Relaxed surfaces of NaSbBr4 (P2/c)

Miller indices refer to the conventional cell with roughly a = 6.8 Å, b = 8.0 Å, c = 7.0 Å, beta = 90.5°. A slab's termination, or an adsorbate's site, needn't be the most stable one. Unless it was free, the lattice is the bulk crystal's, which may come from another functional.

A (111) slab (24 Br, 6 Na and 6 Sb atoms), relaxed in r2SCAN+rVV10 with the first 14 atoms held:
36
Lattice="10.0286 0 0 4.5636 9.2971 0 0 0 27.2978" pbc="T T F"
Br 8.891 5.793 11.463
Br 5.701 3.504 11.781
Br 1.595 3.04 12.573
Br 8.6 0.338 12.878
Na 3.648 5.092 13.242
Br 4.161 0.074 13.328
Sb 1.366 0.469 13.257
Sb 8.662 6.455 14.04
Br 5.868 6.851 13.969
Na 6.381 1.832 14.055
Br 11.457 6.587 14.42
Br 8.434 3.884 14.725
Br 4.327 3.421 15.517
Br 1.138 1.131 15.834
Br 13.492 8.26 7.392
Br 6.102 5.462 8.448
Br 3.269 2.847 8.686
Br 8.804 2.509 9.219
Sb 5.837 2.991 9.224
Na 8.001 7.505 9.432
Br 10.346 9.179 9.635
Sb 13.153 8.881 9.83
Na 11.028 4.13 10.035
Br 5.946 9.128 10.341
Br 12.939 6.284 10.629
Br 7.118 0.64 16.668
Br 8.646 7.094 16.956
Na 9.029 2.795 17.263
Sb 11.468 7.34 17.467
Br 4.246 7.043 17.663
Na 6.591 8.716 17.866
Sb 4.192 3.934 18.074
Br 11.253 4.416 18.079
Br 6.76 4.077 18.612
Br 3.926 1.463 18.849
Br 11.129 7.961 19.906

A (101) slab (24 Br, 6 Na and 6 Sb atoms), relaxed in r2SCAN+rVV10 with the first 16 atoms held:
36
Lattice="8.0235 0 0 0 10.0286 0 0 0 30.341" pbc="T T F"
Br 0.926 5.868 11.909
Br 4.919 5.701 12.107
Br 3.104 8.891 13.538
Br 7.098 8.724 13.735
Na 5.213 0.916 13.996
Sb 6.793 5.93 13.996
Br 7.098 3.135 14.257
Br 3.104 2.969 14.455
Br 4.919 6.158 15.886
Br 0.926 5.992 16.084
Sb 1.231 3.197 16.345
Na 2.81 8.212 16.345
Br 0.926 0.403 16.606
Br 4.919 0.236 16.803
Br 3.104 3.426 18.234
Br 7.098 3.259 18.432
Br 4.843 0.832 7.309
Br 5.404 4.226 8.521
Sb 6.385 1.782 9.036
Br 7.27 8.984 9.366
Na 5.467 6.898 9.646
Br 3.012 8.45 9.651
Br 4.84 1.516 11.073
Br 1.018 1.48 11.381
Sb 1.258 8.814 11.569
Na 2.821 3.713 11.695
Na 5.203 5.414 18.646
Sb 6.766 0.313 18.772
Br 7.005 7.648 18.96
Br 3.183 7.611 19.268
Br 5.011 0.677 20.69
Na 2.556 2.229 20.695
Br 0.754 0.143 20.975
Sb 1.639 7.345 21.305
Br 2.62 4.901 21.82
Br 3.181 8.296 23.032
